Relaxed surfaces of BaZnSbF (P4/nmm)

Miller indices refer to the conventional cell with roughly a = 4.4 Å, c = 9.8 Å. A slab's termination, or an adsorbate's site, needn't be the most stable one. Unless it was free, the lattice is the bulk crystal's, which may come from another functional.

A (102) slab (8 Ba, 8 F, 8 Sb and 8 Zn atoms), relaxed in r2SCAN+rVV10:
32
Lattice="4.4288 0 0 0 13.108 0 0 0 27.2263" pbc="T T F"
F 1.107 4.186 7.998
Sb 1.107 8.133 8.276
Zn 1.107 10.751 8.298
Ba 1.107 1.728 8.701
Sb 3.322 12.046 8.824
Ba 3.322 5.379 8.856
F 3.322 2.786 9.511
Zn 3.322 9.234 9.465
Zn 1.107 7.902 11.024
F 1.107 1.345 11.21
Sb 1.107 5.218 11.681
Ba 1.107 11.864 11.833
Ba 3.322 2.438 12.226
Sb 3.322 9.041 12.222
Zn 3.322 6.385 12.808
F 3.322 12.953 12.795
Zn 1.107 4.868 14.418
F 1.107 11.407 14.432
Sb 1.107 2.211 15.004
Ba 1.107 8.815 15
Ba 3.322 12.496 15.394
Sb 3.322 6.034 15.545
F 3.322 9.907 16.016
Zn 3.322 3.351 16.202
F 1.107 8.466 17.715
Zn 1.107 2.019 17.762
Ba 1.107 5.873 18.37
Sb 1.107 12.314 18.402
Ba 3.322 9.524 18.525
Zn 3.322 0.501 18.928
Sb 3.322 3.119 18.951
F 3.322 7.067 19.228

A (101) slab (6 Ba, 6 F, 6 Sb and 6 Zn atoms), relaxed in r2SCAN+rVV10:
24
Lattice="4.4288 0 0 0 10.6291 0 0 0 27.2088" pbc="T T F"
Sb 1.107 7.124 7.889
F 1.107 2.988 8.657
Zn 3.322 8.043 8.877
Ba 3.322 4.352 9.097
Ba 1.107 0.745 9.943
F 3.322 2.021 10.428
Zn 1.107 7.424 10.607
Sb 3.322 8.978 11.377
Sb 1.107 5.03 11.93
F 1.107 1.153 12.504
Zn 3.322 6.517 12.597
Ba 3.322 2.453 13.135
Ba 1.107 9.578 14.074
Zn 1.107 5.514 14.611
F 3.322 0.249 14.705
Sb 3.322 7.001 15.278
Sb 1.107 3.053 15.832
Zn 3.322 4.607 16.602
F 1.107 10.01 16.781
Ba 3.322 0.657 17.266
Ba 1.107 7.679 18.112
Zn 1.107 3.988 18.331
F 3.322 9.043 18.552
Sb 3.322 4.907 19.32

A (100) slab (6 Ba, 6 F, 6 Sb and 6 Zn atoms), relaxed in r2SCAN+rVV10:
24
Lattice="4.4288 0 0 0 9.6624 0 0 0 26.8721" pbc="T T F"
Sb 1.107 1.356 7.668
F 3.322 5.251 7.922
Ba 1.107 6.483 8.029
Zn 3.322 0.158 8.295
Ba 3.322 3.426 9.909
F 1.107 4.855 10
Zn 1.107 0.104 10.119
Sb 3.322 8.027 10.263
F 3.322 4.779 12.24
Sb 1.107 1.668 12.318
Zn 3.322 0.058 12.413
Ba 1.107 6.216 12.35
Ba 3.322 3.447 14.522
Zn 1.107 9.605 14.459
F 1.107 4.884 14.632
Sb 3.322 7.994 14.554
Sb 1.107 1.635 16.609
Zn 3.322 9.559 16.754
F 3.322 4.808 16.872
Ba 1.107 6.236 16.963
Zn 1.107 9.504 18.577
Ba 3.322 3.18 18.843
F 1.107 4.411 18.95
Sb 3.322 8.306 19.204

A (201) slab (10 Ba, 10 F, 10 Sb and 10 Zn atoms), relaxed in r2SCAN+rVV10:
40
Lattice="4.4288 0 0 0 19.8259 0 0 0 27.3126" pbc="T T F"
Sb 1.107 7.804 7.824
Zn 3.322 8.872 8.653
Ba 1.107 12.156 9.029
F 3.322 13.403 9.161
F 1.107 3.893 9.488
Ba 3.322 5.3 9.625
Sb 1.107 17.493 9.939
Zn 1.107 8.544 10.455
Zn 3.322 18.496 10.849
Sb 3.322 10.237 10.941
Ba 1.107 1.938 11.224
F 1.107 13.382 11.269
F 3.322 3.306 11.412
Ba 3.322 14.838 11.472
Sb 1.107 6.523 12.257
Zn 3.322 8.106 12.629
Zn 1.107 18.164 12.617
Sb 3.322 19.795 13.185
Ba 1.107 11.652 13.345
F 3.322 13.023 13.616
F 1.107 2.845 13.696
Ba 3.322 4.216 13.968
Sb 1.107 15.899 14.128
Zn 1.107 7.763 14.684
Zn 3.322 17.531 14.695
Sb 3.322 9.346 15.056
Ba 1.107 1.031 15.841
F 1.107 12.562 15.901
F 3.322 2.487 16.044
Ba 3.322 13.93 16.088
Sb 1.107 5.632 16.372
Zn 1.107 17.199 16.463
Zn 3.322 7.325 16.857
Sb 3.322 18.201 17.374
Ba 1.107 10.569 17.688
F 3.322 11.975 17.825
F 1.107 2.466 18.152
Ba 3.322 3.713 18.283
Zn 1.107 6.996 18.66
Sb 3.322 8.065 19.489
